Relaxed structures from a DFT study of RuCp2 adsorbed on bare W(110)

They can include metastable forms and reference structures, such as a clean host or a free molecule. Learned potentials proposed many of the starting structures, and made any amorphous part.

A slab (C10H10RuW64), relaxed in r2SCAN+rVV10 with the first 32 atoms held:
85
Lattice="10.9511 0 0 -3.6504 10.3248 0 0 0 28" pbc="T T F"
W 0.913 1.291 5
W 3.65 1.291 5
W 6.388 1.291 5
W 9.126 1.291 5
W 0 3.872 5
W 2.738 3.872 5
W 5.476 3.872 5
W 8.213 3.872 5
W -0.913 6.453 5
W 1.825 6.453 5
W 4.563 6.453 5
W 7.301 6.453 5
W -1.825 9.034 5
W 0.913 9.034 5
W 3.65 9.034 5
W 6.388 9.034 5
W 0 0 7.235
W 2.738 0 7.235
W 5.476 0 7.235
W 8.213 0 7.235
W -0.913 2.581 7.235
W 1.825 2.581 7.235
W 4.563 2.581 7.235
W 7.301 2.581 7.235
W -1.825 5.162 7.235
W 0.913 5.162 7.235
W 3.65 5.162 7.235
W 6.388 5.162 7.235
W -2.738 7.744 7.235
W 0 7.744 7.235
W 2.738 7.744 7.235
W 5.476 7.744 7.235
W 0.907 1.289 9.478
W 3.646 1.289 9.473
W 6.394 1.282 9.477
W 9.114 1.298 9.484
W -0.015 3.87 9.454
W 2.714 3.871 9.456
W 5.464 3.875 9.486
W 8.194 3.879 9.48
W 1.84 6.445 9.485
W 4.565 6.446 9.522
W -0.894 6.452 9.458
W 7.294 6.468 9.48
W -1.831 9.039 9.476
W 0.924 9.031 9.475
W 3.669 9.026 9.497
W 6.382 9.044 9.467
W 2.745 0.01 11.648
W 5.495 0 11.626
W 8.227 0.026 11.644
W 10.941 0.015 11.641
W -0.919 2.599 11.628
W 1.801 2.561 11.62
W 4.511 2.551 11.595
W -1.793 5.18 11.607
W -2.745 7.809 11.605
W -0.015 7.791 11.585
W 7.29 2.614 11.699
W 3.603 5.054 11.692
W 6.394 5.149 11.744
W 0.918 5.186 11.693
W 2.767 7.755 11.737
W 5.506 7.784 11.739
C 7.837 5.353 13.482
C 2.115 5.794 13.544
C 6.986 4.133 13.635
H 2.023 8.122 13.637
H 8.949 5.166 13.651
H 0.95 5.649 13.656
H 7.561 3.188 13.831
Ru 4.704 6.148 13.852
C 2.599 7.183 13.921
C 7.256 6.387 14.361
H 2.898 3.921 14.521
C 2.929 5.002 14.493
H 7.721 7.35 14.541
C 5.936 4.521 14.614
H 5.349 3.767 15.125
C 6.304 5.787 15.211
C 3.237 7.174 15.209
C 3.391 5.818 15.577
H 3.469 8.048 15.8
H 6.033 6.159 16.19
H 3.808 5.454 16.505

A slab (C10H10RuW64), relaxed in r2SCAN+rVV10 with the first 32 atoms held:
85
Lattice="10.9511 0 0 -3.6504 10.3248 0 0 0 28" pbc="T T F"
W 0.913 1.291 5
W 3.65 1.291 5
W 6.388 1.291 5
W 9.126 1.291 5
W 0 3.872 5
W 2.738 3.872 5
W 5.476 3.872 5
W 8.213 3.872 5
W -0.913 6.453 5
W 1.825 6.453 5
W 4.563 6.453 5
W 7.301 6.453 5
W -1.825 9.034 5
W 0.913 9.034 5
W 3.65 9.034 5
W 6.388 9.034 5
W 0 0 7.235
W 2.738 0 7.235
W 5.476 0 7.235
W 8.213 0 7.235
W -0.913 2.581 7.235
W 1.825 2.581 7.235
W 4.563 2.581 7.235
W 7.301 2.581 7.235
W -1.825 5.162 7.235
W 0.913 5.162 7.235
W 3.65 5.162 7.235
W 6.388 5.162 7.235
W -2.738 7.744 7.235
W 0 7.744 7.235
W 2.738 7.744 7.235
W 5.476 7.744 7.235
W 0.905 1.287 9.479
W 3.645 1.289 9.464
W 6.39 1.291 9.466
W 9.127 1.293 9.481
W 0 3.865 9.473
W 2.728 3.873 9.473
W 5.466 3.877 9.474
W 8.213 3.874 9.479
W -0.904 6.443 9.47
W 1.833 6.447 9.516
W 4.558 6.452 9.511
W 7.308 6.457 9.47
W -1.827 9.036 9.468
W 0.926 9.028 9.474
W 3.653 9.033 9.474
W 6.384 9.036 9.477
W 2.738 0.004 11.631
W 5.484 0.024 11.606
W 8.203 0.004 11.638
W 1.828 2.578 11.622
W 4.549 2.573 11.601
W 7.295 2.559 11.64
W 10.029 2.577 11.644
W 9.114 5.141 11.62
W -2.736 7.757 11.626
W -0.011 7.779 11.64
W 5.451 7.799 11.628
W -3.648 10.322 11.645
W 0.923 5.11 11.69
W 6.366 5.114 11.724
W 3.673 5.161 11.75
W 2.727 7.764 11.78
H 7.869 6.074 12.719
C 1.042 7.314 13.513
C 5.357 5.409 13.635
H -0.034 7.785 13.629
H 0.486 5.074 13.789
C 1.146 5.923 14.083
H 6.007 7.549 14.072
H 4.498 3.446 14.342
H 2.271 9.049 14.321
Ru 3.377 6.206 14.366
C 5.52 6.634 14.41
C 2.005 8.004 14.416
C 4.746 4.474 14.568
C 1.545 5.99 15.454
C 5.077 6.427 15.742
C 2.072 7.3 15.658
C 4.588 5.091 15.837
H 1.432 5.212 16.194
H 5.103 7.157 16.538
H 2.461 7.693 16.586
H 4.173 4.629 16.721

A slab (C10H10RuW64), relaxed in rev-vdW-DF2 with the first 32 atoms held:
85
Lattice="10.9873 0 0 -3.6624 10.3589 0 0 0 28.0924" pbc="T T F"
W 0.916 1.295 5.016
W 3.662 1.295 5.016
W 6.409 1.295 5.016
W 9.156 1.295 5.016
W 0 3.885 5.016
W 2.747 3.885 5.016
W 5.494 3.885 5.016
W 8.24 3.885 5.016
W -0.916 6.474 5.016
W 1.831 6.474 5.016
W 4.578 6.474 5.016
W 7.325 6.474 5.016
W -1.831 9.064 5.016
W 0.916 9.064 5.016
W 3.662 9.064 5.016
W 6.409 9.064 5.016
W 0 0 7.259
W 2.747 0 7.259
W 5.494 0 7.259
W 8.24 0 7.259
W -0.916 2.59 7.259
W 1.831 2.59 7.259
W 4.578 2.59 7.259
W 7.325 2.59 7.259
W -1.831 5.179 7.259
W 0.916 5.179 7.259
W 3.662 5.179 7.259
W 6.409 5.179 7.259
W -2.747 7.77 7.259
W 0 7.77 7.259
W 2.747 7.77 7.259
W 5.494 7.77 7.259
W 0.91 1.293 9.505
W 3.658 1.293 9.501
W 6.415 1.286 9.503
W 9.144 1.302 9.512
W -0.015 3.885 9.483
W 2.722 3.883 9.483
W 5.482 3.889 9.517
W 8.219 3.893 9.507
W -0.896 6.473 9.483
W 1.847 6.465 9.513
W 7.319 6.489 9.508
W -1.836 9.069 9.504
W 0.927 9.062 9.503
W 3.681 9.055 9.524
W 6.403 9.075 9.494
W 4.584 6.466 9.552
W 4.524 2.555 11.631
W -1.802 5.197 11.64
W -2.754 7.838 11.637
W -0.016 7.813 11.62
W 2.754 0.008 11.684
W 8.255 0.027 11.679
W 10.977 0.016 11.677
W 1.804 2.567 11.654
W 7.315 2.619 11.726
W 10.063 2.605 11.661
W 3.615 5.07 11.722
W 0.923 5.204 11.727
W 1.849 10.356 11.661
W 6.416 5.168 11.782
W 2.773 7.782 11.756
W 5.525 7.809 11.767
C 7.872 5.336 13.533
C 2.129 5.784 13.592
C 7.01 4.119 13.669
H 8.993 5.141 13.692
H 0.956 5.639 13.708
H 2.023 8.119 13.672
H 7.582 3.16 13.859
Ru 4.726 6.146 13.894
C 2.612 7.18 13.955
C 7.303 6.362 14.431
C 2.944 4.996 14.549
H 2.915 3.907 14.581
H 7.774 7.328 14.618
C 5.955 4.5 14.65
H 5.36 3.736 15.154
C 3.256 7.182 15.246
C 6.331 5.763 15.265
C 3.411 5.824 15.628
H 3.486 8.067 15.836
H 6.062 6.124 16.257
H 3.824 5.465 16.569

A slab (C10H10RuW64), relaxed in vdW-DF2 with the first 32 atoms held:
85
Lattice="11.2424 0 0 -3.7475 10.5994 0 0 0 28.7448" pbc="T T F"
W 0.937 1.325 5.133
W 3.747 1.325 5.133
W 6.558 1.325 5.133
W 9.369 1.325 5.133
W 0 3.975 5.133
W 2.811 3.975 5.133
W 5.622 3.975 5.133
W 8.431 3.975 5.133
W -0.937 6.625 5.133
W 1.873 6.625 5.133
W 4.684 6.625 5.133
W 7.495 6.625 5.133
W -1.874 9.274 5.133
W 0.937 9.274 5.133
W 3.747 9.274 5.133
W 6.558 9.274 5.133
W 0 0 7.428
W 2.811 0 7.428
W 5.622 0 7.428
W 8.431 0 7.428
W -0.937 2.65 7.428
W 1.873 2.65 7.428
W 4.684 2.65 7.428
W 7.495 2.65 7.428
W -1.874 5.299 7.428
W 0.937 5.299 7.428
W 3.747 5.299 7.428
W 6.558 5.299 7.428
W -2.811 7.95 7.428
W 0 7.95 7.428
W 2.811 7.95 7.428
W 5.622 7.95 7.428
W 0.937 1.325 9.731
W 3.748 1.321 9.725
W 6.558 1.325 9.721
W 9.368 1.329 9.725
W -0.01 3.976 9.727
W 2.786 3.962 9.702
W 5.606 3.978 9.731
W 8.416 3.981 9.723
W -0.937 6.624 9.738
W 1.878 6.615 9.747
W 7.491 6.634 9.747
W -1.864 9.273 9.727
W 0.953 9.268 9.723
W 3.763 9.271 9.731
W 6.582 9.287 9.702
W 4.684 6.625 9.756
W 0.007 0.011 11.933
W 2.828 0.008 11.943
W 5.643 0.012 11.925
W 8.448 0.029 11.933
W 1.867 2.639 11.933
W 4.668 2.621 11.933
W 7.473 2.638 11.925
W 10.288 2.642 11.942
W 9.352 5.256 11.927
W 0.017 7.995 11.926
W 3.74 5.242 11.977
W 0.951 5.264 12.012
W 5.629 8.007 11.977
W 8.418 7.985 12.011
W 6.554 5.297 12.077
W 2.814 7.953 12.078
Ru 4.685 6.624 13.811
H 9.178 5.217 14.139
C 8.286 5.875 14.147
C 1.083 7.379 14.144
H 0.192 8.038 14.137
H 0.094 5.385 14.568
C 0.996 5.979 14.566
C 8.372 7.275 14.572
H -1.971 7.873 14.569
C 7.062 5.342 14.718
C 2.307 7.911 14.717
H 6.865 4.289 14.853
H 2.507 8.963 14.852
C 2.125 5.691 15.358
C 7.243 7.562 15.361
C 6.433 6.394 15.475
C 2.935 6.857 15.474
H 2.324 4.741 15.833
H 7.042 8.511 15.837
H 5.715 6.224 16.265
H 3.653 7.025 16.264
